Relaxed structures from a DFT study of interstitial O in ZrO2 (P21/c); at a 3-fold site of O

They can include metastable forms, forms that only their symmetry keeps from distorting, and reference structures, such as a clean host or a free molecule. Many lattices were held, and may come from another functional. Learned potentials proposed many of the starting structures, and made any amorphous part.

A supercell with the defect (49 O and 24 Zr atoms), relaxed in r2SCAN:
73
Lattice="-6.0151 5.2249 5.2704 -6.0151 -5.2249 5.2704 3.43 0 10.5114" pbc="T T T"
O -3.539 0.785 3.533
Zr -1.764 -0.247 3.759
Zr -4.666 -2.841 4.175
Zr -4.68 2.383 4.164
O -2.941 -1.761 4.491
O -1.106 1.265 5.151
O -5.79 -1.268 5.4
O -0.612 -1.28 5.377
O -5.771 3.953 5.375
O -3.926 -3.477 6.104
O -3.94 1.765 6.094
Zr -2.195 -2.394 6.382
Zr -2.194 2.833 6.358
Zr -5.109 0.23 6.801
Zr 0.048 0.224 6.774
O -3.376 -0.861 7.083
O -6.721 -3.884 7.778
O -1.535 1.345 7.779
O -6.669 1.365 7.802
O -6.192 -1.35 8.012
O -1.051 -1.333 8.019
O -6.194 3.894 8.012
O 0.853 0.944 8.578
O -4.37 -4.352 8.697
O -9.515 0.864 8.738
O -4.352 0.874 8.715
Zr -7.773 -0.203 9.006
Zr -2.631 -0.217 9.004
Zr 2.538 -0.211 8.956
Zr -5.55 -2.838 9.417
Zr -5.535 2.397 9.431
O -8.944 -1.769 9.679
O -3.822 -1.731 9.709
O -3.806 3.481 9.698
O -7.111 1.27 10.424
O -1.934 1.271 10.417
O -6.631 -1.269 10.645
O -1.506 -1.265 10.658
O 0.656 1.21 10.997
O -4.774 -3.512 11.291
O -4.767 1.72 11.338
Zr -3.072 -2.407 11.62
Zr -3.035 2.828 11.618
O -0.001 2.243 11.822
Zr -11.128 0.217 12.055
Zr -5.969 0.219 12.056
Zr -0.866 0.156 12.134
O -9.383 -0.858 12.326
O -4.244 4.32 12.338
O 0.859 -0.972 12.432
O -4.263 -0.905 12.375
O -2.374 -3.883 13.015
O -7.54 1.342 13.046
O -2.438 1.323 13.067
O -7.064 -1.358 13.273
O -1.933 -1.348 13.285
O -1.897 3.876 13.253
O -5.226 0.879 13.986
Zr -8.643 -0.206 14.257
Zr -3.516 -0.222 14.286
Zr -6.421 -2.839 14.677
Zr -6.404 2.41 14.692
O -4.711 -1.752 15.028
O -4.692 3.544 14.997
O -2.78 -3.955 15.648
O -7.981 1.297 15.659
O -2.836 1.269 15.68
O -7.531 -1.21 15.873
O -5.657 1.765 16.595
Zr -3.907 -2.372 16.91
Zr -3.916 2.842 16.894
Zr -6.814 0.234 17.297
O -5.005 -0.731 17.568

A supercell with the defect (49 O and 24 Zr atoms), relaxed in HSE06:
73
Lattice="-6.0151 5.2249 5.2704 -6.0151 -5.2249 5.2704 3.43 0 10.5114" pbc="T T T"
O -3.514 0.822 3.491
Zr -1.768 -0.251 3.756
Zr -4.663 -2.843 4.178
Zr -4.679 2.383 4.166
O -2.961 -1.73 4.516
O -1.093 1.266 5.141
O -5.802 -1.267 5.41
O -0.627 -1.282 5.383
O -5.784 3.949 5.384
O -3.909 -3.502 6.079
O -3.923 1.738 6.068
Zr -2.199 -2.391 6.382
Zr -2.196 2.833 6.359
Zr -5.105 0.234 6.805
Zr 0.05 0.226 6.773
O -3.391 -0.886 7.11
O -6.703 -3.883 7.769
O -1.523 1.34 7.771
O -6.658 1.363 7.794
O -6.206 -1.348 8.023
O -1.063 -1.335 8.026
O -6.207 3.896 8.02
O 0.862 0.962 8.557
O -4.353 -4.33 8.674
O -9.5 0.892 8.715
O -4.338 0.897 8.693
Zr -7.778 -0.205 9.01
Zr -2.632 -0.219 9.004
Zr 2.53 -0.214 8.955
Zr -5.542 -2.841 9.418
Zr -5.532 2.394 9.433
O -8.96 -1.743 9.707
O -3.836 -1.708 9.733
O -3.822 3.502 9.722
O -7.099 1.272 10.417
O -1.925 1.273 10.408
O -6.644 -1.271 10.656
O -1.517 -1.268 10.664
O 0.66 1.189 11.004
O -4.76 -3.533 11.269
O -4.756 1.7 11.317
Zr -3.077 -2.404 11.618
Zr -3.042 2.833 11.615
O 0.01 2.237 11.757
Zr -11.123 0.217 12.055
Zr -5.964 0.22 12.057
Zr -0.866 0.157 12.134
O 0.846 -0.996 12.45
O -9.395 -0.883 12.352
O -4.273 -0.922 12.394
O -4.258 4.301 12.36
O -2.365 -3.881 13.009
O -7.528 1.338 13.038
O -2.425 1.322 13.059
O -7.074 -1.361 13.286
O -1.939 -1.341 13.291
O -1.913 3.879 13.262
O -5.214 0.894 13.965
Zr -8.645 -0.21 14.258
Zr -3.519 -0.223 14.283
Zr -6.409 -2.841 14.682
Zr -6.401 2.406 14.692
O -4.71 -1.745 15.041
O -4.703 3.558 15.014
O -2.766 -3.957 15.642
O -7.969 1.3 15.653
O -2.822 1.27 15.672
O -7.547 -1.207 15.885
O -5.643 1.74 16.571
Zr -3.907 -2.367 16.915
Zr -3.922 2.843 16.893
Zr -6.813 0.239 17.304
O -5.025 -0.755 17.597

A supercell with the defect (49 O and 24 Zr atoms), relaxed in PBEsol:
73
Lattice="-6.0151 5.2249 5.2704 -6.0151 -5.2249 5.2704 3.43 0 10.5114" pbc="T T T"
O -3.516 0.813 3.501
Zr -1.758 -0.254 3.755
Zr -4.666 -2.844 4.176
Zr -4.682 2.378 4.165
O -2.953 -1.742 4.502
O -1.105 1.265 5.148
O -5.793 -1.267 5.402
O -0.616 -1.28 5.377
O -5.775 3.954 5.377
O -3.915 -3.487 6.093
O -3.929 1.75 6.082
Zr -2.191 -2.386 6.382
Zr -2.191 2.839 6.361
Zr -5.111 0.237 6.804
Zr 0.044 0.232 6.775
O -3.386 -0.873 7.095
O -6.713 -3.883 7.776
O -1.533 1.343 7.78
O -6.666 1.364 7.8
O -6.198 -1.35 8.014
O -1.054 -1.336 8.019
O -6.196 3.894 8.014
O 0.857 0.947 8.572
O -4.362 -4.343 8.689
O -9.507 0.878 8.727
O -4.344 0.882 8.707
Zr -7.774 -0.21 9.008
Zr -2.629 -0.226 9.004
Zr 2.537 -0.217 8.956
Zr -5.554 -2.846 9.417
Zr -5.535 2.389 9.434
O -8.955 -1.755 9.695
O -3.832 -1.724 9.718
O -3.814 3.488 9.709
O -7.108 1.27 10.424
O -1.935 1.265 10.419
O -6.635 -1.269 10.648
O -1.508 -1.269 10.657
O 0.665 1.195 11.002
O -4.769 -3.518 11.284
O -4.762 1.714 11.333
Zr -3.073 -2.4 11.617
Zr -3.035 2.837 11.621
O -0.003 2.253 11.768
Zr -11.127 0.224 12.054
Zr -5.971 0.223 12.057
Zr -0.871 0.161 12.132
O -9.392 -0.87 12.338
O -4.252 4.314 12.346
O 0.853 -0.984 12.436
O -4.267 -0.909 12.381
O -2.373 -3.879 13.015
O -7.536 1.341 13.045
O -2.434 1.325 13.068
O -7.066 -1.361 13.278
O -1.931 -1.344 13.285
O -1.902 3.877 13.255
O -5.219 0.881 13.979
Zr -8.643 -0.213 14.257
Zr -3.514 -0.228 14.285
Zr -6.421 -2.847 14.69
Zr -6.404 2.401 14.692
O -4.709 -1.753 15.03
O -4.695 3.546 15.002
O -2.775 -3.956 15.648
O -7.978 1.296 15.659
O -2.83 1.267 15.679
O -7.539 -1.206 15.877
O -5.648 1.755 16.585
Zr -3.903 -2.367 16.91
Zr -3.912 2.848 16.895
Zr -6.818 0.244 17.299
O -5.019 -0.743 17.581

A supercell with the defect (49 O and 24 Zr atoms), relaxed in RPBE:
73
Lattice="-6.0151 5.2249 5.2704 -6.0151 -5.2249 5.2704 3.43 0 10.5114" pbc="T T T"
O -3.578 0.729 3.603
Zr -1.764 -0.248 3.766
Zr -4.668 -2.845 4.175
Zr -4.681 2.378 4.167
O -2.911 -1.812 4.456
O -1.12 1.263 5.156
O -5.777 -1.265 5.39
O -0.597 -1.275 5.371
O -5.762 3.958 5.368
O -3.953 -3.437 6.142
O -3.966 1.808 6.133
Zr -2.194 -2.392 6.382
Zr -2.194 2.841 6.351
Zr -5.112 0.233 6.798
Zr 0.047 0.226 6.769
O -3.35 -0.82 7.044
O -6.734 -3.884 7.785
O -6.681 1.369 7.809
O -1.547 1.352 7.78
O -6.176 -1.354 8.002
O -1.037 -1.332 8.014
O -6.182 3.89 8.005
O 0.842 0.926 8.598
O -4.39 -4.387 8.729
O -4.373 0.839 8.745
O -9.538 0.822 8.772
Zr -7.767 -0.206 9.005
Zr -2.629 -0.218 9.003
Zr 2.544 -0.216 8.954
Zr -5.552 -2.841 9.413
Zr -5.536 2.395 9.429
O -8.925 -1.801 9.649
O -3.798 -1.765 9.67
O -3.78 3.447 9.662
O -7.122 1.266 10.432
O -1.939 1.272 10.423
O -6.616 -1.263 10.632
O -1.496 -1.257 10.654
O 0.639 1.244 10.995
O -4.793 -3.48 11.316
O -4.78 1.748 11.361
Zr -3.067 -2.404 11.618
Zr -3.027 2.828 11.615
O 0.007 2.229 11.921
Zr -11.132 0.219 12.055
Zr -5.971 0.226 12.053
Zr -0.869 0.157 12.145
O -4.248 -0.879 12.346
O -9.363 -0.819 12.29
O -4.226 4.347 12.304
O 0.872 -0.94 12.414
O -2.383 -3.882 13.017
O -7.552 1.349 13.052
O -2.453 1.327 13.074
O -1.889 3.872 13.248
O -7.054 -1.354 13.255
O -1.927 -1.359 13.279
O -5.242 0.861 14.01
Zr -8.64 -0.207 14.253
Zr -3.516 -0.225 14.288
Zr -6.433 -2.841 14.655
Zr -6.409 2.409 14.694
O -4.71 -1.761 15.009
O -4.68 3.522 14.973
O -2.793 -3.957 15.652
O -7.992 1.287 15.665
O -2.852 1.268 15.688
O -7.509 -1.215 15.863
O -5.679 1.796 16.628
Zr -3.906 -2.371 16.906
Zr -3.913 2.846 16.895
Zr -6.814 0.23 17.297
O -4.985 -0.702 17.54
